Relaxed structures: Ca0.5Pb0.5Zr0.5Sn0.5O3/SrHfO3 on SrHfO3(001)

Each layer is strained to the substrate's lattice, and an alloy is one ordered cell. In a superlattice, the layers' middles were held while the interfaces relaxed.

Bulk Ca0.5Pb0.5Zr0.5Sn0.5O3, strained in its (001) plane, started from a⁻a⁻c⁻ tilts (Ca0.5Pb0.5Zr0.5Sn0.5O3), relaxed in r2SCAN:
{"group": "P-1", "cell": {"a": 5.78, "b": 5.78, "c": 8.026, "alpha": 90.11, "beta": 90.13, "gamma": 90.0}, "sites": [["Ca", "2i", 0.0385, 0.4907, 0.7519], ["O", "2i", 0.0018, 0.0962, 0.2521], ["O", "2i", 0.2095, 0.7118, 0.4489], ["O", "2i", 0.2103, 0.7061, 0.0489], ["O", "2i", 0.2768, 0.2192, 0.5428], ["O", "2i", 0.2799, 0.2229, 0.9561], ["O", "2i", 0.4606, 0.5743, 0.7521], ["Pb", "2i", 0.4797, 0.9856, 0.251], ["Sn", "1b", 0, 0, 0.5], ["Sn", "1e", 0.5, 0.5, 0], ["Zr", "1a", 0, 0, 0], ["Zr", "1h", 0.5, 0.5, 0.5]]}

A superlattice of the two layers (5 Ca, 13 Hf, 72 O, 6 Pb, 5 Sn, 13 Sr and 6 Zr atoms), relaxed in r2SCAN:
120
Lattice="5.78 0 0 0 5.78 0 -0.0456 -0.0507 48.6104" pbc="T T T"
Zr 0.005 0.013 0.007
O 4.034 1.161 0.349
O 4.508 4.119 0.279
Pb 5.705 2.825 1.994
O 2.464 3.117 2.002
Ca 2.944 5.544 2.021
O 0.558 5.761 2.033
O 4.111 1.206 3.603
O 4.505 4.182 3.653
Sn 5.775 -0.002 4.016
Zr 2.885 2.877 4.018
O 1.269 1.587 4.364
O 1.657 4.559 4.434
Ca 2.825 0.21 6.04
O 3.314 2.652 6.042
Pb 0.077 3 6.013
O 5.209 5.752 6.003
O 1.684 4.548 7.634
O 1.272 1.601 7.674
Sn 2.873 2.872 8.026
Zr 5.763 5.762 8.026
O 4.063 1.195 8.418
O 4.475 4.142 8.377
Pb 5.677 2.749 10.041
O 2.439 3.095 10.016
Ca 2.922 5.534 10.017
O 0.535 5.768 10.049
O 4.089 1.183 11.629
O 4.49 4.152 11.696
Zr 2.865 2.862 12.039
Sn 5.755 5.752 12.039
O 1.24 1.572 12.381
O 1.641 4.541 12.449
Pb 0.053 2.976 14.037
O 5.195 5.737 14.028
Ca 2.808 0.19 14.06
O 3.291 2.63 14.062
O 1.251 1.589 15.696
O 1.675 4.537 15.66
Sn 2.86 2.852 16.045
Zr 5.747 5.747 16.047
O 4.046 1.172 16.44
O 4.465 4.12 16.402
O 2.418 3.062 18.023
Ca 2.905 5.506 18.026
O 0.513 -0.018 18.066
Pb 5.672 2.743 18.074
O 4.075 1.168 19.684
O 4.417 4.175 19.719
Zr 2.838 2.836 20.052
Sn 5.734 5.727 20.053
O 1.223 1.541 20.394
O 1.548 4.451 20.403
Sr 2.807 0.08 22.088
O 3.232 2.745 22.095
Pb 0.041 2.89 22.105
O 5.318 5.735 22.08
O 1.235 1.573 23.853
O 1.602 4.487 23.863
Hf 2.864 2.844 24.146
Hf 5.729 5.716 24.123
O 4.122 1.227 24.45
O 4.451 4.133 24.472
O 0.359 0.043 26.162
Sr 5.71 2.686 26.172
O 2.439 2.914 26.173
Sr 2.872 5.591 26.171
O 4.108 1.211 27.911
O 4.477 4.099 27.906
Hf 2.847 2.841 28.207
Hf 5.736 5.73 28.202
O 1.217 1.58 28.505
O 1.587 4.472 28.5
Sr 2.815 0.097 30.242
O 3.249 2.755 30.243
Sr -0.015 2.987 30.242
O 5.332 5.643 30.241
O 1.213 1.581 31.981
O 1.586 4.471 31.981
Hf 2.844 2.839 32.278
Hf 5.734 5.729 32.278
O 4.103 1.207 32.576
O 4.476 4.097 32.576
O 0.356 0.035 34.32
Sr 5.704 2.692 34.32
O 2.443 2.925 34.32
Sr 2.875 5.582 34.32
O 4.103 1.207 36.064
O 4.476 4.097 36.064
Hf 2.844 2.839 36.361
Hf 5.734 5.729 36.361
O 1.213 1.581 36.659
O 1.586 4.471 36.659
Sr 2.814 0.096 38.403
O 3.246 2.754 38.403
Sr -0.015 2.986 38.403
O 5.333 5.644 38.403
O 1.213 1.581 40.146
O 1.585 4.471 40.144
Hf 2.844 2.84 40.442
Hf 5.734 5.73 40.443
O 4.104 1.209 40.74
O 4.475 4.098 40.74
O 0.357 0.031 42.482
Sr 5.704 2.696 42.48
O 2.442 2.928 42.482
Sr 2.874 5.582 42.479
O 4.108 1.214 44.208
O 4.47 4.103 44.224
Hf 5.731 -0.044 44.522
Hf 2.846 2.838 44.52
O 1.218 1.578 44.815
O 1.576 4.463 44.823
Sr -0.013 3.018 46.533
Sr 2.81 0.091 46.559
O 3.267 2.735 46.561
O 5.313 5.65 46.561
O 1.186 1.589 48.238
O 1.573 4.453 48.24
Hf 2.816 2.818 48.587
